Relaxed surfaces of WMo6B8Be6 (P63/m)

Miller indices refer to the conventional cell with roughly a = 8.5 Å, c = 6.2 Å. A slab's termination, or an adsorbate's site, needn't be the most stable one. Unless it was free, the lattice is the bulk crystal's, which may come from another functional.

A (10-11) slab (48 B, 36 Be, 36 Mo and 6 W atoms), relaxed in r2SCAN with the first 51 atoms held:
126
Lattice="8.4859 0 0 4.243 9.6014 0 0 0 28.8623" pbc="T T F"
B 5.41 2.063 11.621
Mo 6.044 4.351 11.706
B 6.682 6.688 11.768
Be 4.847 6.431 11.984
Mo 5.444 8.763 12.033
Be 1.827 1.494 12.099
B 8.486 1.22 12.329
Mo 9.086 3.546 12.401
B 9.694 5.898 12.433
Be 7.877 5.606 12.678
W 8.486 7.953 12.723
Be 4.852 0.698 12.768
B 3.035 0.406 13.014
Mo 3.643 2.759 13.045
B 4.243 5.084 13.117
Be 2.416 4.81 13.347
Mo 11.528 7.143 13.413
Be 12.124 9.474 13.462
Mo 6.685 1.953 13.74
B 10.29 9.217 13.678
B 7.319 4.241 13.826
Be 5.466 4.009 14.021
Mo 6.044 6.348 14.082
Be 6.651 8.674 14.135
Mo 1.201 1.158 14.409
B 4.828 8.362 14.398
B 1.752 3.466 14.478
B 8.486 3.209 14.694
Mo 9.086 5.525 14.756
Be 9.712 7.867 14.814
B 7.89 7.616 15.025
W 4.243 0.34 15.088
B 4.839 2.665 15.151
Be 3.017 2.413 15.362
Mo 3.643 4.756 15.42
B 4.243 7.072 15.482
B 10.977 6.815 15.698
B 7.901 1.919 15.778
Mo 11.528 9.122 15.767
Be 6.078 1.606 16.041
Mo 6.685 3.933 16.094
Be 7.263 6.271 16.155
B 5.41 6.039 16.35
Mo 6.044 8.327 16.436
B 2.439 1.063 16.498
Be 0.604 0.806 16.714
Mo 9.687 3.138 16.763
Be 10.313 5.47 16.829
B 8.486 5.197 17.059
Mo 9.086 7.522 17.131
B 5.451 0.273 17.162
Be 6.017 7.014 7.324
B 4.188 7.088 7.714
Be 7.756 1.61 7.838
B 1.109 1.983 7.767
Be 9.187 6.32 7.87
Mo 4.834 9.074 7.911
Be 2.494 0.809 8.136
W 8.602 3.896 8.202
B 7.393 6.051 8.249
B 4.255 1.208 8.462
Be 3.705 5.414 8.468
Mo 7.799 8.283 8.467
Mo 2.962 3.046 8.831
B 10.32 5.168 8.78
Be 9.783 9.564 8.854
B 7.363 0.256 9.085
Be 6.54 4.625 9.086
Mo 10.997 7.481 9.068
Mo 5.986 2.293 9.43
B 4.778 4.325 9.625
Mo 5.46 6.717 9.676
B 6.058 9.129 9.694
B 4.266 8.84 10.014
Mo 9.075 1.574 10.068
Be 9.725 3.943 10.163
B 7.855 3.655 10.251
B 9.095 8.309 10.317
W 8.44 5.997 10.363
Mo 3.66 0.76 10.723
Be 7.254 8.052 10.667
B 4.228 3.092 10.768
B 2.48 2.812 10.958
Mo 3.078 5.166 11.049
B 3.642 7.509 11.027
Be 10.298 7.233 11.301
Be 7.264 2.303 11.424
Mo 10.904 9.564 11.356
Be 7.888 9.594 17.403
W 4.278 2.324 17.479
Be 4.866 4.672 17.518
B 3.045 4.442 17.793
Mo 3.643 6.73 17.777
B 4.24 9.115 17.91
Mo 7.231 1.535 18.083
Be 10.904 8.787 18.078
Be 7.872 3.846 18.166
B 6.032 3.582 18.52
Mo 6.682 5.903 18.453
B 7.312 8.237 18.549
Mo 1.863 0.722 18.745
Be 5.46 7.973 18.716
Be 2.402 3.05 18.811
B 9.063 2.744 19.096
Mo 9.673 5.156 19.101
B 10.283 7.49 19.308
B 8.472 7.232 19.43
Mo 9.126 9.588 19.43
B 3.583 2.029 19.842
W 4.137 4.413 19.778
Be 5.41 2.3 19.913
B 4.88 6.683 19.976
Mo 12.204 8.859 20.044
B 6.761 1.133 20.411
Mo 7.4 3.495 20.366
Be 3.077 6.494 20.433
B 7.85 5.883 20.628
Mo 6.674 7.975 20.626
B 8.377 1.401 20.826
Mo 1.719 2.77 20.944
Be 6.018 5.535 20.917
B 1.238 0.368 21.033
Be 3.114 0.675 21.05
B 2.369 4.94 21.178
Mo 9.519 7.133 21.322
Be 9.059 4.84 21.596

A (10-11) slab (48 B, 36 Be, 36 Mo and 6 W atoms), relaxed in r2SCAN with the first 51 atoms held:
126
Lattice="8.4859 0 0 4.243 9.6014 0 0 0 28.8426" pbc="T T F"
Be 10.321 7.231 11.705
Be 7.263 2.295 11.819
Mo 10.928 9.558 11.758
B 5.41 2.063 12.014
Mo 6.044 4.351 12.099
B 6.682 6.688 12.161
Be 4.847 6.431 12.377
Mo 5.444 8.763 12.427
Be 1.827 1.494 12.492
B 8.486 1.22 12.722
Mo 9.086 3.546 12.794
B 9.694 5.898 12.826
Be 7.877 5.606 13.071
W 8.486 7.953 13.116
Be 4.852 0.698 13.161
B 3.035 0.406 13.407
Mo 3.643 2.759 13.438
B 4.243 5.084 13.51
Be 2.416 4.81 13.74
Mo 11.528 7.143 13.806
Be 12.124 9.474 13.855
Mo 6.685 1.953 14.133
B 10.29 9.217 14.071
B 7.319 4.241 14.219
Be 5.466 4.009 14.414
Mo 6.044 6.348 14.475
Be 6.651 8.674 14.528
Mo 1.201 1.158 14.802
B 4.828 8.362 14.791
B 1.752 3.466 14.871
B 8.486 3.209 15.087
Mo 9.086 5.525 15.149
Be 9.712 7.867 15.207
B 7.89 7.616 15.418
W 4.243 0.34 15.481
B 4.839 2.665 15.544
Be 3.017 2.413 15.755
Mo 3.643 4.756 15.813
B 4.243 7.072 15.875
B 10.977 6.815 16.091
B 7.901 1.919 16.171
Mo 11.528 9.122 16.16
Be 6.078 1.606 16.434
Mo 6.685 3.933 16.487
Be 7.263 6.271 16.548
B 5.41 6.039 16.743
Mo 6.044 8.327 16.829
B 2.439 1.063 16.891
Be 0.604 0.806 17.107
Mo 9.687 3.138 17.156
Be 10.313 5.47 17.222
Be 4.759 2.403 7.515
B 6.59 2.71 7.513
Mo 6.062 0.344 7.581
Be 6.111 7.112 7.62
Be 7.975 1.573 7.938
Mo 5.565 4.681 7.901
B 4.304 6.885 7.978
B 1.234 2.073 8.197
Be 9.174 6.325 8.206
Mo 4.779 9.041 8.257
W 8.408 3.858 8.537
B 7.341 5.987 8.455
Be 2.47 0.77 8.572
B 4.299 1.011 8.67
Be 3.525 5.417 8.776
Mo 7.879 8.294 8.849
Mo 3.003 3.08 9.139
B 10.233 5.195 9.266
B 7.325 0.268 9.414
Mo 10.976 7.504 9.433
Be 9.713 9.593 9.714
Mo 6.023 2.383 9.775
Be 6.673 4.752 9.849
B 4.807 4.414 9.989
B 6.038 9.095 10.046
Mo 5.422 6.776 10.11
B 4.243 8.838 10.376
Mo 9.092 1.522 10.458
Be 9.712 3.882 10.494
B 7.883 3.6 10.659
W 8.523 5.979 10.767
B 9.065 8.244 10.789
Be 7.24 8.033 11.032
Mo 3.633 0.779 11.081
B 4.251 3.09 11.106
B 2.498 2.81 11.329
Mo 3.042 5.143 11.41
B 3.658 7.501 11.4
B 8.488 5.243 17.501
Mo 9.087 7.532 17.509
B 5.445 0.315 17.62
W 4.199 2.32 17.843
Be 7.878 9.577 17.814
Be 4.864 4.65 17.868
Mo 3.631 6.709 18.146
B 3.03 4.401 18.206
B 4.224 9.074 18.252
Mo 7.305 1.511 18.492
Be 7.87 3.836 18.54
Be 10.888 8.761 18.462
Mo 6.665 5.908 18.821
B 6.024 3.556 18.888
B 7.337 8.213 18.984
Be 5.449 7.957 19.099
Mo 1.809 0.793 19.189
Be 2.371 3.142 19.487
Mo 9.611 5.235 19.486
B 9.034 2.779 19.614
B 10.256 7.497 19.784
Mo 9.14 9.577 19.845
B 3.682 1.995 20.06
W 4.347 4.376 20.085
B 8.53 7.246 20.071
B 4.826 6.656 20.432
Mo 12.192 8.824 20.389
B 6.761 1.183 20.737
B 8.483 1.467 20.679
Mo 7.267 3.554 20.693
Be 2.99 6.357 20.655
B 7.864 5.839 20.868
Be 5.255 2.225 20.96
Mo 6.599 7.997 21.024
B 1.171 0.247 21.302
Be 3.037 0.717 21.319
Be 6.073 5.6 21.334

A (11-21) slab (48 B, 36 Be, 36 Mo and 6 W atoms), relaxed in r2SCAN with the first 49 atoms held:
126
Lattice="10.4971 0 0 0.207 10.4951 0 0 0 25.4757" pbc="T T F"
Mo 10.337 1.333 10.748
B 7.976 0.959 10.868
B 1.116 7.956 10.868
Mo 9.244 7.574 10.98
Be 10.284 3.721 11.11
B 6.847 7.208 11.129
Mo 7.911 3.322 11.244
B 9.127 10.019 11.35
Be 5.537 2.954 11.37
Mo 6.793 9.605 11.482
Be 7.848 5.719 11.606
W 5.456 5.349 11.742
B 4.351 9.238 11.655
B 6.56 1.46 11.83
Be 3.063 4.979 11.878
Mo 4.118 1.093 12.003
B 1.784 0.679 12.135
Be 5.374 7.744 12.115
Mo 3.001 7.376 12.24
B 4.064 3.49 12.355
Be 0.628 6.977 12.374
Mo 1.667 3.124 12.505
B 9.795 2.742 12.617
B 2.935 9.739 12.617
Mo 0.574 9.365 12.736
B 1.589 5.459 12.922
Be 8.676 9.005 12.853
Mo 9.737 5.113 13.001
Be 0.286 1.245 13.115
B 7.342 4.762 13.108
Mo 8.397 0.885 13.223
Be 6.023 0.509 13.357
B 9.642 7.513 13.369
W 7.274 7.132 13.491
Be 8.318 3.26 13.625
B 4.906 6.751 13.612
Mo 5.944 2.884 13.759
Be 3.558 2.524 13.867
B 7.207 9.502 13.874
Mo 4.811 9.151 13.981
Be 5.873 5.259 14.129
B 2.462 8.805 14.06
Mo 3.477 4.899 14.246
B 4.546 1.027 14.365
B 1.116 4.525 14.365
Mo 2.177 0.645 14.477
B 10.277 0.279 14.627
Be 3.423 7.287 14.608
Mo 1.051 6.888 14.742
B 4.565 7.727 7.603
B 3.321 3.683 7.77
Be 2.082 9.831 7.76
Be 4.327 2.12 7.927
B 5.499 6.425 8.047
Mo 4.482 10.028 7.972
B 3.058 8.283 8.14
Be 1.591 4.094 8.186
Be 5.131 4.49 8.216
B 0.689 5.706 8.242
Mo 3.117 5.957 8.184
Be 6.776 7.999 8.222
Be 9.887 1.396 8.252
W 1.869 1.713 8.389
Be 7.363 3.39 8.711
B 8.753 7.658 8.706
Mo 0.611 7.92 8.673
B 0.584 10.372 8.711
Mo 9.819 3.796 8.891
B 9.623 6.144 8.883
B 6.395 9.686 9.14
Mo 8.65 9.906 9.153
B 8.393 1.872 9.313
Mo 7.29 5.799 9.312
B 3.719 1.171 9.527
Mo 6.085 1.457 9.62
B 5.966 3.973 9.888
Be 2.588 7.433 9.871
Mo 4.922 7.779 9.885
B 1.232 3.182 9.998
W 3.644 3.57 10.044
Be 4.88 10.15 10.168
B 3.628 5.878 10.319
Mo 2.505 9.819 10.294
Be 10.629 9.468 10.351
B 9.313 5.243 10.527
Mo 1.172 5.568 10.52
Be 2.251 1.704 10.646
Be 9.158 6.515 14.844
Mo 10.241 2.677 14.949
B 2.066 3.065 14.913
B 7.821 2.307 15.134
Be 0.981 9.262 15.106
W 9.086 8.89 15.238
Be 6.697 8.553 15.337
B 10.182 5.036 15.412
Mo 7.768 4.672 15.475
Be 8.796 0.781 15.612
Mo 6.434 0.465 15.659
B 5.406 4.292 15.668
Mo 5.346 6.696 15.927
B 7.72 7.079 15.936
B 6.378 2.805 16.039
Mo 4.062 2.418 16.102
B 2.999 6.36 16.227
Mo 2.95 8.836 16.33
B 5.223 8.99 16.388
Mo 1.546 4.545 16.535
Be 1.757 2.152 16.692
W 0.264 0.301 16.802
B 2.614 0.509 16.776
Be 3.938 4.82 16.799
B 0.562 8.405 16.765
Mo 9.612 6.56 17.067
Be 4.505 0.196 17.197
Be 9.797 4.167 17.234
Mo 8.287 2.294 17.284
B 10.542 2.487 17.282
Be 1.528 6.886 17.255
B 8.587 10.412 17.296
B 5.831 1.932 17.488
Mo 7.178 8.638 17.537
Be 7.191 6.188 17.58
Mo 6.028 4.102 17.778
B 8.101 4.575 17.829
Be 9.558 8.882 17.758
Be 6.782 0.47 18.149

A (20-21) slab (64 B, 48 Be, 48 Mo and 8 W atoms), relaxed in r2SCAN with the first 62 atoms held:
168
Lattice="8.4859 0 0 4.243 14.3779 0 0 0 27.3952" pbc="T T F"
W 4.243 1.554 11.424
B 10.237 6.961 11.399
B 10.977 10.525 11.45
Be 7.882 3.234 11.622
Mo 6.044 12.196 11.649
B 8.486 6.79 11.688
B 9.694 13.896 11.826
B 6.047 3.063 11.91
Mo 3.643 8.489 11.865
Mo 9.687 4.759 12.093
Be 7.263 10.163 12.06
Be 7.877 13.701 12.154
Mo 7.285 1.017 12.342
B 4.839 6.426 12.298
B 5.41 10.008 12.32
Be 2.408 2.7 12.52
Be 3.017 6.259 12.58
Mo 9.086 11.664 12.57
B 4.243 13.353 12.74
Mo 6.685 7.934 12.772
B 9.071 2.491 12.871
W 4.243 4.21 13.003
Be 10.313 9.628 12.96
Be 10.902 13.17 13.047
B 7.901 5.928 13.136
Mo 1.801 0.486 13.235
B 8.486 9.445 13.267
Be 5.469 2.161 13.427
Mo 3.643 11.133 13.437
Be 6.078 5.72 13.487
B 3.647 1.993 13.709
Mo 9.687 7.403 13.665
B 7.319 12.79 13.686
Mo 7.285 3.66 13.914
Be 4.852 9.096 13.853
Be 5.466 12.635 13.947
B 2.439 5.357 14.097
Mo 9.086 14.308 14.142
B 3.035 8.901 14.181
B 8.486 1.63 14.319
Be 9.09 5.185 14.385
Mo 6.685 10.601 14.358
B 6.734 1.458 14.608
W 4.243 6.865 14.583
B 10.237 12.272 14.557
Mo 1.801 3.129 14.807
Be 7.882 8.545 14.78
B 8.486 12.1 14.846
B 5.451 4.829 14.984
Mo 12.129 13.8 15.023
B 6.047 8.374 15.068
Be 3.02 1.095 15.218
Be 3.634 4.634 15.312
Mo 9.687 10.07 15.251
B 1.167 0.941 15.479
Mo 7.285 6.327 15.5
B 4.839 11.737 15.456
Mo 4.843 2.597 15.728
Be 2.408 8.011 15.678
Be 11.503 11.569 15.739
B 8.486 4.285 15.899
Mo 6.685 13.245 15.93
B 7.435 2.007 7.514
Be 9.015 12.829 7.514
Be 5.526 2.05 7.584
Mo 3.038 7.262 7.866
Be 4.793 9.021 7.891
B 6.647 9.325 7.919
Be 3.454 0.351 8.037
Mo 9.129 3.366 8.041
B 7.251 12.707 8.036
B 4.118 5.313 8.074
B 2.409 5.123 8.211
Be 5.976 11.183 8.178
Mo 10.969 14.357 8.218
B 8.684 1.188 8.311
B 1.878 1.572 8.332
Be 3.73 12.191 8.315
W 8.432 10.573 8.442
Mo 5.869 6.856 8.597
Be 7.939 8.212 8.641
B 9.781 8.644 8.608
B 10.322 12.075 8.604
Be 7.267 4.857 8.748
Mo 3.583 3.016 8.835
B 5.39 4.577 8.93
Mo 5.559 13.679 9.04
B 4.851 1.113 9.178
Mo 2.998 10.049 9.297
Mo 9.147 6.282 9.494
B 4.24 8.052 9.534
Mo 6.689 2.609 9.679
B 4.857 11.552 9.734
Be 1.822 4.265 9.82
Be 2.401 7.86 9.931
W 8.512 13.257 9.941
B 7.93 0.56 9.963
B 8.46 4.087 10.036
Mo 6.053 9.54 10.137
Mo 3.622 5.806 10.331
Be 9.708 11.251 10.268
Be 6.09 0.395 10.361
B 7.332 7.458 10.408
B 7.819 11.062 10.483
Mo 1.201 2.03 10.567
Be 4.883 3.795 10.661
B 2.483 0.034 10.827
Be 5.463 7.316 10.791
Mo 11.567 12.718 10.768
B 3.065 3.519 10.979
Mo 9.053 8.984 10.988
Mo 6.716 5.289 11.222
B 4.254 10.689 11.151
Be 4.885 14.227 11.237
B 9.079 7.837 16.039
Be 6.074 0.554 16.111
Be 6.654 4.112 16.205
W 4.234 9.512 16.171
B 7.878 11.267 16.324
Mo 1.81 5.798 16.393
B 4.235 0.375 16.458
Mo 7.856 2.062 16.597
Be 5.459 7.462 16.563
Be 6.048 11.019 16.66
B 3.034 3.772 16.834
Mo 9.676 12.75 16.775
Be 0.6 0.022 16.984
B 3.626 7.327 16.977
Be 1.181 3.545 17.127
Mo 7.262 8.978 17.058
Mo 4.822 5.256 17.283
B 10.949 10.701 17.333
B 11.471 14.207 17.441
Mo 2.442 1.557 17.459
B 8.49 6.942 17.45
Be 9.09 10.512 17.538
W 4.204 12.178 17.694
B 6.047 3.247 17.76
B 6.702 6.791 17.829
B 4.242 3.058 17.918
Mo 10.236 8.492 17.889
Mo 7.886 4.759 18.106
Be 7.837 13.991 18.117
Mo 5.453 1.074 18.274
B 5.479 10.188 18.286
B 6.012 13.685 18.293
Mo 7.312 11.736 18.472
Be 3.645 9.938 18.649
B 9.585 6.212 18.689
Be 2.95 6.583 18.714
Mo 4.971 7.958 18.728
B 9.095 2.687 18.763
Mo 2.476 4.224 18.917
W 8.469 0.42 19.148
Be 7.251 2.542 19.095
B 9.082 13.066 19.067
B 8.561 9.676 19.158
Mo 10.291 11.374 19.335
B 3.735 2.279 19.406
Be 6.142 5.95 19.507
Mo 7.974 7.539 19.479
B 4.289 5.617 19.553
Be 6.712 9.563 19.555
Be 1.955 1.84 19.82
Mo 5.25 3.736 19.769
Be 5.434 12.69 19.804
B 12.028 12.746 19.844
Be 10.581 13.816 19.82

A (11-20) slab (48 B, 36 Be, 36 Mo and 6 W atoms), relaxed in r2SCAN:
126
Lattice="6.1789 0 0 0 14.6981 0 0 0 26.8955" pbc="T T F"
Be 4.625 2.933 7.243
B 1.535 2.669 7.525
Be 3.373 9.323 7.619
Be 5.876 9.323 7.619
Mo 3.147 12.49 7.588
Mo 6.103 12.489 7.588
Be 4.625 5.892 7.719
B 4.625 7.87 7.684
Be 1.535 10.678 7.73
B 4.625 10.876 7.987
Mo 0.004 1.172 8.128
Mo 3.067 1.172 8.128
B 1.535 5.801 8.068
Be 1.535 14.022 8.338
B 4.625 14.002 8.309
B 1.535 8.979 8.429
Mo 0.053 4.147 8.672
Mo 3.018 4.147 8.672
B 1.535 12.197 9.021
B 4.625 2.438 9.115
W 0.002 7.246 9.102
W 3.069 7.246 9.102
B 4.625 12.254 9.165
B 1.535 2.419 9.256
B 4.625 5.552 9.64
B 1.535 0.676 9.714
Be 4.625 0.641 9.751
Mo 3.077 10.496 9.775
Mo 6.172 10.496 9.775
Be 1.536 5.539 9.857
B 4.625 8.726 10.19
Be 1.535 8.709 10.298
Mo 3.079 13.599 10.335
Mo 6.171 13.599 10.335
B 1.535 3.767 10.389
Be 4.625 3.823 10.396
Be 4.625 6.961 10.927
Be 1.535 11.864 10.919
B 4.625 11.88 10.893
Mo 3.082 2.071 10.985
Mo 6.168 2.071 10.985
B 1.536 6.98 10.975
Be 4.625 10.084 11.52
Be 1.535 0.319 11.553
B 4.625 0.313 11.577
Mo 3.087 5.207 11.625
Mo 6.163 5.207 11.625
B 1.535 10.085 11.59
B 1.535 13.272 12.143
Be 1.535 3.455 12.219
B 4.625 3.504 12.248
Mo 0.006 8.369 12.176
Mo 3.065 8.369 12.176
Be 4.625 13.255 12.151
B 1.535 1.698 12.802
Be 4.625 1.724 12.808
B 4.625 6.546 12.785
Be 1.535 6.624 12.805
Mo 3.073 11.484 12.755
Mo 6.177 11.485 12.755
B 1.535 4.869 13.421
B 4.625 4.864 13.417
B 1.535 9.756 13.359
B 4.625 9.751 13.355
W 3.08 14.659 13.388
W 6.17 14.659 13.388
Mo 3.087 3.135 14.021
Mo 6.163 3.135 14.021
Be 4.625 7.996 13.971
B 1.535 8.074 13.991
Be 1.535 12.896 13.968
B 4.625 12.922 13.974
B 1.535 11.116 14.528
B 4.625 1.348 14.633
Be 1.535 1.365 14.625
Mo 3.095 6.251 14.599
Mo 6.154 6.251 14.599
Be 4.625 11.165 14.557
B 4.625 4.535 15.185
Mo 3.073 9.413 15.151
Mo 6.177 9.413 15.151
B 1.535 14.307 15.198
Be 4.625 14.301 15.222
Be 1.535 4.535 15.256
B 4.625 7.64 15.801
Be 1.535 7.659 15.849
Mo 3.079 12.549 15.791
Mo 6.171 12.549 15.791
B 1.535 2.74 15.883
Be 4.625 2.756 15.857
Mo 3.081 1.021 16.44
Mo 6.168 1.021 16.44
Be 1.535 10.797 16.38
B 4.625 10.853 16.387
Be 4.625 5.911 16.477
B 1.535 5.894 16.586
Be 4.625 9.081 16.919
Mo 3.083 4.124 17.001
Mo 6.167 4.124 17.001
Be 1.535 13.979 17.025
B 1.535 9.068 17.136
B 4.625 13.944 17.061
B 4.625 12.2 17.52
B 1.536 2.366 17.611
W 3.091 7.374 17.674
W 6.158 7.374 17.674
B 1.535 12.182 17.661
B 4.625 2.423 17.754
Mo 3.143 10.473 18.104
Mo 6.107 10.473 18.104
B 4.625 5.641 18.347
Be 4.625 0.597 18.438
B 1.535 0.618 18.467
Mo 3.094 13.448 18.648
Mo 6.156 13.448 18.648
B 4.625 8.819 18.708
B 1.536 3.744 18.789
Be 4.625 3.942 19.046
B 1.536 6.75 19.091
Be 1.535 8.728 19.057
Mo 0.058 2.131 19.188
Mo 3.013 2.13 19.188
Be 0.284 5.297 19.157
Be 2.788 5.297 19.156
B 4.625 11.951 19.25
Be 1.535 11.687 19.533
